Relaxed structures: P63/mmc MoTe2(0001) on R-3m Ba2NF(0001)

8 cells of MoTe2(0001) on 6 of Ba2NF(0001), with [11-20] along [1-100]; the film is strained by −2.9% and −2.9% in the plane and +2.4% along its normal. The learned potential PET-MAD placed the film on the substrate, for up to three pairs of terminations. DFT then relaxed up to 6 Å on each side of the interface, with the rest of the substrate held and the rest of the film rigid, and the same atoms of each slab alone.

The strained slab of P63/mmc MoTe2(0001) alone (32 Mo and 64 Te atoms), relaxed in r2SCAN+rVV10:
96
Lattice="-5.9652 -3.444 0 5.9652 -10.332 0 0 0 38.4" pbc="T T F"
Te 1.939 -11.492 6.532
Te -1.044 -9.77 6.532
Te 4.922 -9.77 6.533
Te 1.94 -8.048 6.532
Te -1.043 -6.326 6.532
Te -4.026 -4.604 6.532
Te 1.94 -4.604 6.532
Te -1.043 -2.882 6.532
Mo 0.945 -13.212 8.361
Mo 3.926 -11.491 8.361
Mo 0.943 -9.768 8.36
Mo -2.039 -8.047 8.361
Mo 3.927 -8.046 8.36
Mo 0.944 -6.324 8.361
Mo -2.039 -4.602 8.361
Mo 0.944 -2.88 8.36
Te 1.937 -11.491 10.194
Te -1.045 -9.769 10.194
Te 4.92 -9.769 10.193
Te 1.938 -8.047 10.193
Te -1.045 -6.325 10.193
Te -4.027 -4.603 10.194
Te 1.938 -4.603 10.194
Te -1.045 -2.882 10.194
Te 0.945 -13.217 13.721
Te 3.928 -11.495 13.721
Te 0.945 -9.773 13.721
Te -2.037 -8.051 13.721
Te 3.928 -8.051 13.721
Te 0.945 -6.329 13.721
Te -2.037 -4.607 13.721
Te 0.945 -2.885 13.721
Mo 1.937 -11.495 15.554
Mo -1.045 -9.773 15.554
Mo 4.92 -9.773 15.554
Mo 1.937 -8.051 15.554
Mo -1.045 -6.329 15.554
Mo -4.028 -4.607 15.554
Mo 1.937 -4.607 15.554
Mo -1.045 -2.885 15.554
Te 0.944 -13.216 17.388
Te 3.927 -11.494 17.388
Te 0.944 -9.772 17.388
Te -2.038 -8.05 17.388
Te 3.927 -8.05 17.388
Te 0.944 -6.329 17.388
Te -2.038 -4.606 17.388
Te 0.944 -2.885 17.388
Te 1.937 -11.493 21.009
Te -1.046 -9.771 21.009
Te 4.919 -9.771 21.009
Te 1.937 -8.049 21.009
Te -1.046 -6.327 21.009
Te -4.029 -4.605 21.009
Te 1.937 -4.605 21.009
Te -1.046 -2.883 21.009
Mo 0.944 -13.215 22.842
Mo 3.926 -11.493 22.842
Mo 0.944 -9.771 22.842
Mo -2.039 -8.049 22.842
Mo 3.926 -8.049 22.842
Mo 0.944 -6.327 22.842
Mo -2.039 -4.605 22.842
Mo 0.944 -2.883 22.842
Te 1.938 -11.494 24.676
Te -1.044 -9.772 24.676
Te 4.921 -9.772 24.676
Te 1.938 -8.05 24.676
Te -1.044 -6.328 24.676
Te -4.027 -4.606 24.676
Te 1.938 -4.606 24.676
Te -1.044 -2.884 24.676
Te 0.948 -13.223 28.208
Te 3.931 -11.501 28.208
Te 0.948 -9.779 28.208
Te -2.035 -8.057 28.208
Te 3.931 -8.057 28.208
Te 0.948 -6.335 28.208
Te -2.035 -4.613 28.208
Te 0.948 -2.891 28.208
Mo 1.94 -11.501 30.041
Mo -1.043 -9.779 30.041
Mo 4.922 -9.779 30.041
Mo 1.94 -8.057 30.041
Mo -1.043 -6.335 30.041
Mo -4.026 -4.613 30.041
Mo 1.94 -4.613 30.041
Mo -1.043 -2.891 30.041
Te 0.948 -13.223 31.868
Te 3.931 -11.501 31.868
Te 0.948 -9.779 31.868
Te -2.034 -8.057 31.868
Te 3.931 -8.057 31.868
Te 0.948 -6.335 31.868
Te -2.034 -4.613 31.868
Te 0.948 -2.891 31.868
